Relaxed structures from a DFT study of interstitial H near the interface of amorphous HfO2 on amorphous In3GaZn2O8

They can include metastable forms and reference structures, such as a clean host or a free molecule. Learned potentials proposed many of the starting structures, and made any amorphous part.

A periodic cell (Ga10HHf40In30O160Zn20, charge -1), relaxed in r2SCAN:
261
Lattice="11 0 0 0 11 0 0 0 26.6804" pbc="T T T"
O 4.302 5.676 0.321
In 1.707 9.216 0.302
O 5.039 10.968 0.523
Ga 0.822 4.025 0.75
O 3.459 8.201 0.733
O 10.501 5.336 0.897
In 9.62 1.764 0.954
Zn 5.024 1.852 1.081
O 0.405 7.708 1.137
O 6.948 5.241 1.404
Zn 6.883 7.332 1.411
O 8.838 7.271 1.529
O 7.42 9.581 1.465
O 0.537 2.548 1.878
In 9.606 9.286 1.863
O 1.908 4.956 2.049
In 4.838 9.454 1.966
O 0.697 10.123 1.962
In 1.827 0.895 2.113
In 3.653 6.426 2.122
Zn 7.224 0.359 2.23
In 8.849 5.214 2.289
O 3.529 2.122 2.409
Ga 0.716 6.392 2.434
O 9.239 0.325 2.488
O 6.363 2.205 2.532
Zn 5.96 4.087 2.568
O 9.099 3.14 2.732
O 5.382 7.553 2.762
O 3.139 10.351 3.002
O 2.119 7.241 3.338
Zn 3.002 3.724 3.373
O 4.558 4.965 3.524
O 5.821 10.636 3.525
O 10.482 5.799 3.684
Zn 4.331 0.856 3.775
In 1.576 9.157 3.802
Zn 7.746 2.323 3.943
In 10.94 3.392 3.943
O 10.286 8.958 3.981
O 7.76 5.507 4.113
O 0.746 1.273 4.19
In 10.034 0.072 4.519
In 5.799 6.529 4.666
O 1.835 3.75 4.949
In 9.276 7.242 4.855
O 8.067 0.616 4.958
O 7.324 8.012 4.983
In 6.667 9.896 5.31
O 3.622 1.428 5.426
O 7.047 3.032 5.644
O 9.754 3.589 5.662
Ga 8.075 4.613 5.743
O 3.97 6.866 5.818
O 1.902 9.023 5.873
In 1.634 1.582 6.139
In 2.672 5.238 6.221
O 6.401 5.437 6.391
O 4.794 9.719 6.395
O 10.817 0.233 6.528
O 9.161 5.906 6.711
Ga 3.473 8.414 6.666
Ga 4.284 0.455 6.844
O 9.634 8.613 6.794
In 7.711 1.403 6.933
Zn 5.536 3.538 6.875
H 8.931 9.343 6.905
Zn 0.489 9.424 7.058
O 7.627 10.27 7.21
O 5.653 1.515 7.442
O 1.049 5.658 7.407
O 3.847 4.161 7.514
In 10.583 4.122 7.6
O 2.737 0.455 7.812
O 0.895 2.454 7.943
Ga 9.089 7.25 7.961
O 9.075 2.399 8.097
Zn 6.337 6.112 8.136
O 3.019 8.142 8.489
In 10.43 0.733 8.569
O 6.392 4.096 8.793
O 7.49 7.586 8.78
Zn 1.408 6.739 8.976
O 0.609 9.866 8.958
O 10.393 7.116 9.226
In 7.066 9.78 9.164
Zn 5.449 1.35 9.438
Zn 2.139 2.139 9.396
In 2.728 10.059 9.451
In 4.366 4.47 9.561
O 4.952 10.428 9.63
O 7.312 1.126 9.742
O 9.961 4.398 9.674
O 9.129 10.07 9.747
In 8.028 3.347 9.783
O 5.311 6.424 9.773
O 4.034 2.478 9.932
O 2.676 5.655 10.167
Ga 10.562 8.849 10.285
O 10.474 1.305 10.534
In 3.704 7.416 10.633
O 2.326 0.6 10.753
Ga 9.774 5.98 10.768
O 1.265 7.866 10.775
In 6.962 7.089 11.069
O 1.642 3.071 11.177
O 7.985 5.306 11.201
O 6.601 9.118 11.179
In 8.62 0.588 11.289
O 9.158 7.713 11.316
O 3.464 9.205 11.593
Ga 5.11 10.155 11.616
In 10.62 3.108 11.671
O 8.514 2.735 11.78
Zn 0.795 0.423 11.871
In 3.572 1.987 11.981
O 4.03 4.115 12.115
In 2.04 4.904 12.067
O 10.848 5.275 12.144
O 10.846 9.726 12.085
O 5.428 0.922 12.263
O 5.225 6.842 12.477
In 1.368 8.362 12.811
Zn 8.075 4.285 12.921
In 9.125 8.805 13.11
O 8.078 10.702 13.052
O 10.784 1.51 13.165
Ga 4.973 5.18 13.237
O 2.237 6.494 13.46
O 2.579 1.006 13.572
O 5.178 9.87 13.672
O 6.395 4.169 13.768
O 1.18 3.907 13.921
O 10.672 7.576 13.926
O 7.667 7.658 13.992
Zn 5.806 8.04 13.961
Hf 6.353 0.429 14.224
O 9.262 4.64 14.398
Hf 0.068 5.661 14.39
Zn 3.361 10.391 14.365
Zn 9.765 0.706 14.701
Hf 1.156 2.053 14.698
O 2.248 8.785 14.72
O 4.321 5.326 14.995
O 5.204 1.953 15.07
O 8.062 0.426 15.413
Hf 3.104 6.971 15.399
O 0.464 10.939 15.387
Zn 8.299 6.733 15.521
O 10.406 2.415 15.688
Hf 5.825 3.918 15.741
O 4.875 7.986 15.671
O 1.51 5.836 15.954
O 2.453 2.417 16.219
O 5.819 10.773 16.169
O 10.019 5.992 16.259
O 3.091 10.763 16.311
O 7.494 2.819 16.35
Hf 9.26 3.905 16.402
O 6.971 5.461 16.356
Hf 1.352 9.745 16.671
Hf 4.336 1.244 16.838
O 7.638 7.957 17.019
Hf 5.799 8.94 17.192
Hf 7.783 0.937 17.33
O 4.681 3.414 17.326
O 2.498 7.835 17.321
O 10.797 8.307 17.386
O 0.104 4.102 17.608
Hf 0.626 6.435 17.707
O 9.473 10.69 17.66
Hf 1.985 3.323 17.916
O 8.615 4.649 18.2
O 5.931 1.281 18.308
O 9.207 2.065 18.288
Hf 7.075 6.022 18.33
Hf 9.026 8.815 18.327
O 5.301 7.385 18.416
O 4.484 9.89 18.531
O 7.214 10.033 18.516
O 1.279 10.668 18.48
O 3.349 1.898 18.671
O 2.173 5.165 18.749
O 0.872 2.125 19.123
Hf 10.467 0.552 19.246
O 5.973 4.824 19.335
Hf 5.233 3.007 19.436
Hf 10.025 3.662 19.438
Hf 3.585 8.135 19.359
O 10.657 5.853 19.517
O 8.339 7.186 19.478
O 1.457 7.694 19.737
O 9.995 9.479 19.998
Hf 5.892 10.689 20.041
Hf 2.492 0.658 20.077
O 6.81 2.43 20.505
O 4.503 1.018 20.72
O 9.811 1.924 20.726
O 8.679 4.486 20.716
Hf 1.508 5.756 20.659
O 3.61 6.577 20.66
O 2.708 9.684 20.722
O 5.085 9.029 20.917
O 0.632 0.162 21.009
O 0.464 3.975 21.045
O 4.265 3.674 21.124
Hf 9.277 6.323 21.144
Hf 0.691 9.056 21.193
O 7.329 10.641 21.389
O 2.287 1.905 21.709
O 0.084 6.955 21.889
Hf 7.49 3.452 22.008
Hf 0.307 2.118 22.098
O 8.013 7.582 22.09
Hf 4.387 5.471 22.209
O 6.397 5.162 22.389
O 2.251 5.611 22.539
Hf 4.137 2.118 22.648
Hf 3.9 9.102 22.592
Hf 8.198 9.497 22.666
O 1.952 8.538 22.815
O 10.212 9.367 22.793
O 4.175 0.003 23.112
O 8.844 5.318 23.07
O 6.178 2.317 23.247
O 8.891 2.567 23.284
O 4.795 7.33 23.269
O 4.022 4.021 23.607
O 0.588 0.637 23.731
O 0.434 3.217 23.816
Hf 7.249 6.545 23.811
Hf 1.337 6.841 23.833
O 7.268 8.607 24.26
O 8.607 10.88 24.257
O 3.203 1.808 24.557
Hf 9.717 4.162 24.55
Hf 7.503 1.658 24.687
Hf 10.5 10.198 24.703
O 6.122 0.136 24.924
O 10.925 5.865 24.893
O 3.749 9.156 24.85
O 5.744 5.75 25.001
O 2.79 6.262 25.039
O 0.585 8.456 25.248
Hf 4.109 0.08 25.271
Hf 1.164 1.837 25.29
O 8.022 3.468 25.483
O 8.408 6.218 25.474
Hf 3.841 4.255 25.581
Hf 4.467 7.334 25.598
Hf 7.283 9.834 26.076
O 10.829 0.503 26.209
O 10.579 3.063 26.179
O 9.284 9.094 26.202
O 5.275 3.064 26.298
O 2.147 3.479 26.273
Zn 6.712 4.605 26.305
Hf 10.027 7.074 26.347
O 2.363 0.257 26.494
O 6.032 8.238 26.542
O 7.907 0.911 26.65

A periodic cell (Ga10HHf40In30O160Zn20, charge -1), relaxed in r2SCAN:
261
Lattice="11 0 0 0 11 0 0 0 26.6804" pbc="T T T"
O 4.347 5.71 0.313
In 1.728 9.239 0.278
O 5.046 10.973 0.495
Ga 0.828 4.056 0.733
O 3.486 8.232 0.722
In 9.608 1.821 0.946
O 10.494 5.36 0.884
Zn 4.99 1.841 1.062
O 0.433 7.728 1.093
O 6.976 5.288 1.425
Zn 6.907 7.377 1.417
O 7.408 9.613 1.465
O 8.863 7.312 1.559
In 9.614 9.363 1.797
O 0.528 2.603 1.895
O 0.699 10.152 1.923
O 1.951 5.005 1.98
In 4.84 9.481 1.957
In 1.797 0.933 2.109
In 3.673 6.476 2.094
Zn 7.221 0.408 2.203
In 8.866 5.254 2.323
O 3.514 2.145 2.399
Zn 5.89 4.068 2.404
Ga 0.759 6.42 2.381
O 9.228 0.381 2.47
O 6.352 2.218 2.502
O 9.076 3.191 2.749
O 5.423 7.593 2.814
O 3.13 10.384 2.966
Zn 2.981 3.766 3.338
O 2.135 7.299 3.292
O 4.571 4.974 3.451
O 5.798 10.678 3.506
O 10.568 5.794 3.644
Zn 4.274 0.877 3.784
In 1.569 9.204 3.784
Zn 7.7 2.401 3.944
O 10.244 9.03 3.896
In 10.937 3.415 3.971
O 0.691 1.281 4.208
O 7.915 5.741 4.249
In 9.962 0.097 4.526
In 5.664 6.48 4.671
In 9.395 7.283 4.721
O 1.836 3.805 4.891
O 8.017 0.7 4.95
O 7.195 8.063 5.316
In 6.575 10.068 5.332
O 3.534 1.381 5.441
O 7.03 3.102 5.652
O 9.768 3.714 5.663
Ga 8.066 4.662 5.841
O 3.833 6.863 5.771
O 1.869 9.125 5.851
In 1.551 1.426 6.179
In 2.572 5.221 6.262
H 7.268 7.95 6.282
O 6.3 5.474 6.364
O 4.723 9.72 6.385
O 10.733 0.123 6.526
O 9.884 8.008 6.587
Ga 3.397 8.418 6.645
Ga 4.226 0.448 6.878
Zn 5.467 3.566 6.861
In 7.643 1.46 6.964
Zn 0.324 9.249 6.995
O 7.463 10.375 7.212
O 5.567 1.567 7.42
O 3.793 4.18 7.535
O 8.768 5.373 7.456
O 0.96 5.604 7.466
In 10.525 4.036 7.7
O 2.69 0.419 7.854
O 0.847 2.37 7.946
Ga 9.147 7.102 7.97
O 9.069 2.35 8.119
Zn 6.471 5.995 8.191
O 2.99 8.1 8.47
In 10.351 0.618 8.573
O 7.506 7.626 8.666
O 6.348 4.037 8.804
O 0.537 9.77 8.901
Zn 1.391 6.712 9.008
In 7.035 9.734 9.122
O 10.38 7.041 9.319
Zn 5.413 1.329 9.426
Zn 2.106 2.074 9.392
In 2.649 9.986 9.462
In 4.344 4.451 9.575
O 4.908 10.41 9.617
O 7.277 1.152 9.739
O 9.084 10.04 9.749
In 8.014 3.34 9.798
O 10.018 4.274 9.832
O 5.344 6.394 9.784
O 3.992 2.452 9.924
O 2.673 5.654 10.197
Ga 10.523 8.809 10.294
O 10.442 1.244 10.532
In 3.739 7.396 10.633
O 2.289 0.543 10.759
Ga 9.769 5.933 10.822
O 1.282 7.905 10.765
In 6.966 7.082 11.088
O 6.579 9.106 11.149
O 1.643 3.035 11.197
O 7.971 5.277 11.195
In 8.564 0.566 11.278
O 9.123 7.684 11.354
In 10.607 3.07 11.644
O 3.47 9.172 11.608
Ga 5.094 10.148 11.593
O 8.49 2.697 11.807
Zn 0.755 0.395 11.871
In 3.549 1.962 11.969
O 4.035 4.097 12.11
In 2.037 4.874 12.088
O 10.82 9.695 12.089
O 10.859 5.273 12.2
O 5.413 0.908 12.255
O 5.233 6.831 12.486
In 1.373 8.35 12.809
Zn 8.081 4.246 12.934
O 8.051 10.679 13.049
In 9.125 8.798 13.137
O 10.792 1.505 13.172
Ga 4.972 5.165 13.234
O 2.247 6.488 13.464
O 2.59 0.999 13.585
O 5.178 9.862 13.674
O 6.397 4.167 13.775
O 10.681 7.574 13.946
O 1.206 3.906 13.95
O 7.662 7.653 14.008
Zn 5.804 8.036 13.966
Hf 6.349 0.422 14.213
O 9.254 4.644 14.414
Hf 0.072 5.655 14.4
Zn 3.367 10.379 14.363
Zn 9.77 0.718 14.706
Hf 1.168 2.049 14.698
O 2.247 8.78 14.723
O 4.322 5.32 14.993
O 5.208 1.953 15.075
O 8.063 0.436 15.404
Hf 3.108 6.964 15.396
O 0.464 10.937 15.39
Zn 8.301 6.718 15.524
O 10.416 2.418 15.693
Hf 5.826 3.918 15.743
O 4.876 7.982 15.677
O 1.518 5.837 15.966
O 2.459 2.408 16.227
O 5.827 10.772 16.169
O 10.023 5.99 16.273
O 3.097 10.757 16.311
O 7.497 2.824 16.356
Hf 9.266 3.901 16.412
O 6.964 5.464 16.366
Hf 1.356 9.745 16.666
Hf 4.337 1.242 16.834
O 7.642 7.959 17.02
Hf 5.804 8.942 17.189
Hf 7.785 0.94 17.322
O 4.679 3.423 17.331
O 2.507 7.837 17.329
O 10.802 8.311 17.386
O 0.111 4.106 17.617
Hf 0.629 6.439 17.711
O 9.477 10.694 17.655
Hf 1.993 3.329 17.916
O 8.616 4.65 18.209
O 5.936 1.287 18.305
O 9.214 2.07 18.285
Hf 7.076 6.027 18.334
Hf 9.029 8.82 18.321
O 5.305 7.391 18.419
O 4.489 9.897 18.53
O 7.22 10.038 18.514
O 1.284 10.672 18.479
O 3.355 1.903 18.672
O 2.18 5.17 18.757
O 0.88 2.129 19.126
Hf 10.473 0.557 19.24
O 5.975 4.83 19.343
Hf 3.583 8.141 19.341
Hf 5.234 3.012 19.43
Hf 10.03 3.667 19.44
O 10.662 5.859 19.523
O 8.345 7.193 19.477
O 1.455 7.7 19.736
O 9.998 9.487 19.995
Hf 5.901 10.701 20.034
Hf 2.498 0.663 20.071
O 6.815 2.437 20.5
O 4.511 1.032 20.716
O 9.817 1.929 20.725
O 8.694 4.496 20.726
Hf 1.514 5.765 20.66
O 3.612 6.596 20.662
O 2.716 9.688 20.714
O 5.102 9.044 20.918
O 0.64 0.17 21.006
O 0.473 3.982 21.046
O 4.27 3.686 21.123
Hf 9.284 6.338 21.14
Hf 0.695 9.065 21.187
O 7.341 10.666 21.38
O 2.296 1.914 21.703
O 0.089 6.967 21.893
Hf 7.487 3.465 21.997
Hf 0.318 2.128 22.087
O 8.02 7.604 22.084
Hf 4.395 5.484 22.199
O 6.406 5.184 22.375
O 2.26 5.624 22.542
Hf 4.143 2.136 22.638
Hf 3.906 9.113 22.574
Hf 8.203 9.52 22.657
O 1.958 8.549 22.808
O 10.216 9.39 22.788
O 4.174 0.015 23.099
O 8.851 5.347 23.076
O 6.181 2.34 23.248
O 8.889 2.59 23.281
O 4.803 7.344 23.266
O 4.035 4.041 23.607
O 0.602 0.652 23.726
O 0.437 3.229 23.809
Hf 7.257 6.569 23.796
Hf 1.347 6.859 23.83
O 7.266 8.631 24.253
O 8.609 10.902 24.251
O 3.218 1.829 24.548
Hf 9.726 4.177 24.538
Hf 7.511 1.682 24.68
Hf 10.504 10.224 24.694
O 3.751 9.168 24.84
O 6.124 0.16 24.907
O 10.926 5.886 24.887
O 5.756 5.764 24.984
O 2.799 6.282 25.051
Hf 4.11 0.094 25.246
O 0.583 8.481 25.231
Hf 1.174 1.855 25.283
O 8.04 3.485 25.494
O 8.399 6.244 25.483
Hf 3.856 4.282 25.579
Hf 4.487 7.353 25.575
Hf 7.274 9.86 26.064
O 10.824 0.536 26.202
O 10.594 3.089 26.175
O 9.281 9.12 26.201
O 5.289 3.116 26.34
O 2.16 3.494 26.265
Zn 6.76 4.67 26.298
Hf 10.032 7.091 26.341
O 2.367 0.279 26.469
O 6.045 8.249 26.541
O 7.906 0.931 26.642

A periodic cell (Ga10HHf40In30O160Zn20, charge +1), relaxed in HSE06:
261
Lattice="11 0 0 0 11 0 0 0 26.6804" pbc="T T T"
O 4.336 5.804 0.331
In 1.699 9.252 0.257
O 5.009 0.087 0.538
O 3.461 8.307 0.717
Ga 0.833 4.093 0.758
O 10.505 5.408 0.943
In 9.651 1.849 0.956
Zn 4.994 1.945 1.1
O 0.408 7.794 1.121
O 7.032 5.354 1.427
Zn 6.899 7.436 1.429
O 7.43 9.671 1.447
O 8.857 7.376 1.582
In 9.591 9.421 1.79
In 1.883 0.955 1.905
O 0.586 2.606 1.924
In 4.817 9.546 1.92
O 0.668 10.232 1.895
O 1.933 5.086 1.976
Zn 7.178 0.5 2.064
In 3.653 6.561 2.105
O 3.518 2.191 2.43
Zn 5.912 4.179 2.4
In 8.889 5.294 2.364
Ga 0.721 6.476 2.413
O 9.196 0.446 2.492
O 6.417 2.338 2.485
O 9.157 3.231 2.797
O 5.368 7.673 2.773
O 3.084 10.437 2.922
Zn 3.004 3.86 3.27
O 2.108 7.379 3.277
O 4.598 5.069 3.442
O 5.741 10.796 3.439
O 10.485 6.008 3.684
In 1.509 9.271 3.684
Zn 4.171 0.893 3.821
Zn 7.719 2.416 3.938
O 10.237 9.123 3.894
In 10.993 3.367 4.009
O 0.644 1.293 4.325
O 7.893 5.667 4.256
In 9.92 0.145 4.499
In 5.757 6.585 4.665
In 9.214 7.421 4.683
O 1.841 3.994 4.773
O 7.251 8.13 4.89
O 7.96 0.643 4.988
In 6.539 9.97 5.146
O 3.471 1.336 5.512
O 7.072 3.099 5.672
O 9.796 3.661 5.659
O 3.831 6.908 5.681
O 1.832 9.307 5.742
Ga 8.096 4.665 5.845
In 1.518 1.119 6.249
In 2.622 5.249 6.227
O 4.758 9.719 6.287
O 6.32 5.516 6.36
O 10.588 0.029 6.534
Ga 3.347 8.475 6.502
O 9.736 8.088 6.599
Ga 4.248 0.402 6.901
In 7.676 1.452 6.931
Zn 5.531 3.583 6.877
Zn 0.32 9.176 6.978
H 8.366 9.702 7.012
O 7.545 10.198 7.183
O 5.649 1.46 7.383
O 8.842 5.334 7.423
O 3.848 4.218 7.492
O 1.026 5.524 7.467
In 10.589 3.981 7.664
O 2.737 0.267 7.902
O 0.857 2.238 7.921
Ga 9.13 7.049 7.965
O 9.092 2.293 8.085
Zn 6.352 6.051 8.178
O 2.833 8.108 8.233
In 10.362 0.591 8.591
O 6.352 4.039 8.793
O 7.518 7.553 8.764
O 0.491 9.755 8.86
Zn 1.491 6.71 8.979
In 7.031 9.637 9.212
O 10.415 7.004 9.278
Zn 5.451 1.29 9.432
Zn 2.148 1.916 9.364
In 4.316 4.436 9.55
In 2.62 9.758 9.533
O 5.05 10.351 9.582
O 7.324 1.149 9.693
O 9.055 10.007 9.718
In 8.031 3.333 9.752
O 10.041 4.216 9.777
O 5.281 6.375 9.844
O 4.013 2.422 9.875
O 2.667 5.63 10.235
Ga 10.516 8.777 10.259
O 10.445 1.176 10.538
O 2.327 0.425 10.732
O 1.326 8.011 10.697
Ga 9.805 5.881 10.772
In 7.003 7.005 11.029
In 3.78 7.143 11.149
O 1.66 2.941 11.168
O 8.018 5.229 11.162
O 6.636 9.021 11.232
In 8.557 0.559 11.268
O 9.164 7.634 11.318
O 3.569 9.116 11.524
In 10.621 3.012 11.592
Ga 5.155 10.096 11.588
O 8.51 2.676 11.746
Zn 0.79 0.363 11.879
In 3.57 1.899 11.923
O 4.052 4.043 12.094
In 2.037 4.758 12.1
O 10.806 9.667 12.074
O 5.429 0.866 12.212
O 10.877 5.201 12.153
O 5.406 6.72 12.556
In 1.322 8.294 12.778
Zn 8.045 4.175 12.909
O 8.073 10.678 13.032
O 2.606 6.572 13.143
In 9.123 8.771 13.08
O 10.819 1.502 13.157
Ga 4.971 5.066 13.278
O 2.602 0.98 13.543
O 5.199 9.846 13.67
O 6.391 4.066 13.8
O 10.699 7.462 13.841
O 1.234 3.909 13.937
Zn 5.876 8.035 13.988
O 7.732 7.707 14.082
Hf 6.363 0.411 14.225
Zn 3.368 10.356 14.342
O 9.205 4.56 14.407
Hf 10.971 5.555 14.366
O 2.24 8.748 14.634
Zn 9.792 0.716 14.71
Hf 1.192 2.013 14.693
O 4.317 5.288 15.006
O 5.208 1.915 15.096
Hf 3.134 6.991 15.347
O 8.074 0.452 15.393
O 0.498 10.938 15.386
Zn 8.289 6.717 15.579
O 10.453 2.428 15.67
O 4.894 7.969 15.674
Hf 5.824 3.892 15.78
O 1.484 5.899 15.806
O 2.467 2.371 16.229
O 10.006 5.94 16.238
O 5.861 10.758 16.181
O 3.118 10.71 16.289
O 7.485 2.804 16.39
Hf 9.259 3.855 16.438
O 6.951 5.447 16.386
Hf 1.37 9.731 16.688
Hf 4.341 1.205 16.852
O 7.644 7.94 17.063
O 2.473 7.824 17.246
Hf 5.813 8.931 17.205
Hf 7.788 0.92 17.324
O 4.666 3.386 17.343
O 10.793 8.287 17.381
O 0.141 4.117 17.595
Hf 0.645 6.411 17.631
O 9.473 10.693 17.672
Hf 2.02 3.318 17.908
O 9.248 2.089 18.245
O 8.641 4.664 18.214
O 5.946 1.27 18.327
Hf 9.043 8.815 18.347
Hf 7.084 6.022 18.352
O 5.312 7.394 18.436
O 4.499 9.901 18.527
O 7.222 10.027 18.523
O 1.288 10.678 18.477
O 3.364 1.891 18.679
O 2.182 5.188 18.704
O 0.9 2.144 19.127
Hf 10.487 0.577 19.232
O 5.986 4.807 19.33
Hf 5.243 2.996 19.45
Hf 10.056 3.691 19.435
Hf 3.636 8.158 19.412
O 10.694 5.894 19.503
O 8.348 7.196 19.499
O 1.525 7.74 19.76
O 10.021 9.499 20.001
Hf 5.896 10.705 20.031
Hf 2.499 0.689 20.093
O 6.825 2.439 20.52
Hf 1.538 5.797 20.63
O 4.516 1.044 20.728
O 9.834 1.959 20.706
O 8.719 4.512 20.734
O 3.637 6.559 20.655
O 2.721 9.733 20.754
O 5.067 9.034 20.91
O 0.639 0.203 21.004
O 0.491 4.009 21.032
Hf 9.309 6.354 21.134
O 4.306 3.695 21.156
Hf 0.713 9.09 21.192
O 7.321 10.642 21.386
O 2.305 1.939 21.72
O 0.112 6.997 21.882
Hf 7.489 3.494 21.996
Hf 0.324 2.165 22.073
O 8.053 7.619 22.102
Hf 4.395 5.5 22.232
O 6.415 5.217 22.394
O 2.26 5.649 22.534
Hf 3.9 9.159 22.603
Hf 4.155 2.161 22.655
Hf 8.216 9.532 22.663
O 1.963 8.577 22.828
O 10.227 9.423 22.8
O 4.215 0.053 23.126
O 8.865 5.371 23.08
O 6.195 2.371 23.274
O 8.884 2.626 23.291
O 4.787 7.388 23.275
O 4.036 4.061 23.641
O 0.601 0.695 23.721
O 0.419 3.265 23.817
Hf 7.275 6.587 23.795
Hf 1.347 6.877 23.816
O 7.288 8.645 24.264
O 8.61 10.917 24.269
O 3.207 1.841 24.566
Hf 9.715 4.228 24.555
Hf 7.529 1.719 24.683
Hf 10.52 10.267 24.684
O 3.745 9.223 24.85
O 10.94 5.923 24.919
O 6.14 0.2 24.959
O 5.761 5.828 25.002
O 2.81 6.321 25.045
O 0.59 8.521 25.238
Hf 4.127 0.138 25.265
Hf 1.167 1.926 25.253
O 8.044 3.513 25.505
O 8.423 6.251 25.487
Hf 3.843 4.367 25.604
Hf 4.489 7.411 25.576
Hf 7.315 9.879 26.043
O 10.836 0.603 26.19
O 10.602 3.152 26.215
O 9.312 9.158 26.215
O 2.168 3.524 26.294
Zn 6.775 4.721 26.303
O 5.271 3.232 26.405
Hf 10.034 7.122 26.368
O 2.362 0.302 26.501
O 6.028 8.337 26.555
O 7.937 0.978 26.671
